Relaxed structures: Pm-3m TbHg(110) on P63/mmc LiNbO2(0001)

3 cells of TbHg(110) on 8 of LiNbO2(0001), with [1-10] along [01-10]; the film is strained by +4.5% and −4.0% in the plane and −0.7% along its normal. The learned potential PET-MAD placed the film on the substrate, for up to three pairs of terminations. DFT then relaxed up to 6 Å on each side of the interface, with the rest of the substrate held and the rest of the film rigid, and the same atoms of each slab alone.

The interface (15 Hg, 32 Li, 32 Nb, 64 O and 15 Tb atoms), relaxed in r2SCAN+rVV10:
158
Lattice="-4.3442 -2.5081 0 5.7923 -10.0325 0 0 0 46.08" pbc="T T F"
Li 0.044 -10.01 6.922
Li -1.404 -7.502 6.922
Li -2.852 -4.994 6.922
Li -4.3 -2.486 6.922
O 1.429 -9.209 7.83
O 4.374 -9.181 7.756
O -0.019 -6.701 7.83
O 2.926 -6.673 7.756
O -1.467 -4.193 7.83
O 1.478 -4.165 7.756
O -2.915 -1.685 7.83
O 0.03 -1.656 7.756
Nb 1.461 -10.864 9.143
Nb 0.013 -8.356 9.143
Nb 2.886 -8.367 9.08
Nb 1.438 -5.859 9.08
Nb -1.435 -5.847 9.143
Nb -0.01 -3.351 9.08
Nb -2.883 -3.339 9.143
Nb -1.458 -0.843 9.08
O 4.333 -9.203 10.419
O 2.885 -6.695 10.419
O 1.437 -4.187 10.419
O -0.012 -1.679 10.419
O 1.465 -9.188 10.454
O 0.017 -6.68 10.454
O -1.432 -4.172 10.454
O -2.88 -1.664 10.454
Li 2.909 -10.027 11.687
Li 1.461 -7.519 11.687
Li 4.345 -7.53 11.694
Li 0.013 -5.011 11.687
Li 2.896 -5.022 11.694
Li -1.435 -2.503 11.687
Li 1.448 -2.514 11.694
Li 0 -0.006 11.694
O 1.448 -10.869 12.957
O 0 -8.361 12.957
O 2.896 -8.361 12.957
O -1.448 -5.852 12.957
O 1.448 -5.852 12.957
O -2.896 -3.344 12.957
O 0 -3.344 12.957
O -1.448 -0.836 12.957
Nb 1.448 -9.197 14.281
Nb 4.344 -9.197 14.281
Nb 0 -6.688 14.281
Nb 2.896 -6.688 14.281
Nb -1.448 -4.18 14.281
Nb 1.448 -4.18 14.281
Nb -2.896 -1.672 14.281
Nb 0 -1.672 14.281
O 1.448 -10.869 15.605
O 0 -8.361 15.605
O 2.896 -8.361 15.605
O -1.448 -5.852 15.605
O 1.448 -5.852 15.605
O -2.896 -3.344 15.605
O 0 -3.344 15.605
O -1.448 -0.836 15.605
Li 2.896 -10.033 16.873
Li 1.448 -7.524 16.873
Li 4.344 -7.524 16.873
Li 0 -5.016 16.873
Li 2.896 -5.016 16.873
Li -1.448 -2.508 16.873
Li 1.448 -2.508 16.873
Li 0 0 16.873
O 1.448 -9.197 18.141
O 4.344 -9.197 18.141
O 0 -6.688 18.141
O 2.896 -6.688 18.141
O -1.448 -4.18 18.141
O 1.448 -4.18 18.141
O -2.896 -1.672 18.141
O 0 -1.672 18.141
Nb 1.448 -10.869 19.464
Nb 0 -8.361 19.464
Nb 2.896 -8.361 19.464
Nb -1.448 -5.852 19.464
Nb 1.448 -5.852 19.464
Nb -2.896 -3.344 19.464
Nb 0 -3.344 19.464
Nb -1.448 -0.836 19.464
O 1.448 -9.197 20.788
O 4.344 -9.197 20.788
O 0 -6.688 20.788
O 2.896 -6.688 20.788
O -1.448 -4.18 20.788
O 1.448 -4.18 20.788
O -2.896 -1.672 20.788
O 0 -1.672 20.788
Li 2.896 -10.027 22.049
Li 4.333 -7.526 22.048
Li 2.884 -5.023 22.049
Li -1.444 -2.511 22.049
Li 1.441 -2.516 22.048
Li 1.445 -7.521 22.052
Li 0.001 -5.02 22.052
Li -0.004 -0.002 22.051
O 1.443 -10.879 23.33
O -0.015 -8.374 23.325
O 2.893 -8.369 23.328
O -1.468 -5.857 23.324
O 1.44 -5.857 23.323
O -2.909 -3.343 23.33
O -0.009 -3.342 23.328
O -1.447 -0.834 23.34
Nb 1.428 -9.204 24.645
Nb -0.023 -6.701 24.644
Nb -1.465 -4.193 24.645
Nb 4.341 -9.19 24.661
Nb 2.888 -6.688 24.655
Nb 1.444 -4.186 24.655
Nb -2.901 -1.674 24.651
Nb 0.004 -1.677 24.661
O 2.862 -8.351 25.944
O 1.416 -5.87 25.93
O -0.01 -3.378 25.943
O 1.459 -10.918 26.007
O 0.01 -8.377 25.974
O -1.457 -5.834 25.972
O -2.934 -3.309 26.007
O -1.423 -0.822 26.047
Li 2.829 -9.937 26.91
Li -1.399 -2.614 26.911
Li 1.422 -7.481 27.001
Li 0.023 -5.058 27.003
Tb -4.341 -2.51 27.942
Tb -0.39 -9.214 28.912
Tb -2.377 -5.774 28.925
Hg 2.714 -9.584 29.323
Hg 0.778 -6.247 29.341
Hg -1.145 -2.901 29.324
Hg 0.609 -10.978 31.254
Hg -3.409 -4.02 31.257
Hg -1.404 -7.509 31.388
Tb 1.748 -7.944 31.724
Tb -0.207 -4.558 31.725
Tb -2.123 -1.231 31.663
Hg 2.702 -9.598 34.205
Tb -0.435 -9.18 34.205
Hg 0.771 -6.253 34.205
Tb -2.366 -5.835 34.205
Hg -1.159 -2.909 34.205
Tb -4.297 -2.491 34.205
Tb 1.734 -7.929 36.768
Tb -0.197 -4.585 36.768
Tb -2.127 -1.241 36.768
Hg 0.527 -10.843 36.872
Hg -1.404 -7.499 36.872
Hg -3.335 -4.155 36.872
Hg 2.689 -9.582 39.333
Hg 0.758 -6.238 39.333
Hg -1.173 -2.894 39.333
Tb 1.485 -12.514 39.434
Tb -0.446 -9.17 39.434
Tb -2.377 -5.826 39.434

The strained slab of Pm-3m TbHg(110) alone (15 Hg and 15 Tb atoms), relaxed in r2SCAN+rVV10:
30
Lattice="-4.3442 -2.5081 0 5.7923 -10.0325 0 0 0 24" pbc="T T F"
Tb 3.847 -6.697 6.819
Tb 1.916 -3.353 6.819
Tb -0.014 -0.009 6.819
Hg 2.64 -9.623 6.974
Hg 0.709 -6.279 6.974
Hg -1.222 -2.935 6.974
Hg 4.813 -8.369 9.313
Hg 2.882 -5.025 9.313
Hg 0.951 -1.68 9.314
Tb 1.675 -7.951 9.461
Tb -0.256 -4.607 9.461
Tb -2.187 -1.263 9.461
Hg 2.641 -9.625 11.998
Tb 3.848 -6.699 11.998
Hg 0.71 -6.281 11.998
Tb 1.917 -3.355 11.998
Hg -1.221 -2.937 11.998
Tb -0.014 -0.011 11.998
Tb 1.673 -7.957 14.562
Tb -0.258 -4.613 14.562
Tb -2.188 -1.269 14.562
Hg 4.81 -8.363 14.666
Hg 2.879 -5.019 14.666
Hg 0.948 -1.674 14.666
Hg 2.628 -9.61 17.127
Hg 0.697 -6.265 17.127
Hg -1.234 -2.921 17.127
Tb 5.768 -10.034 17.228
Tb 3.837 -6.689 17.228
Tb 1.906 -3.345 17.228
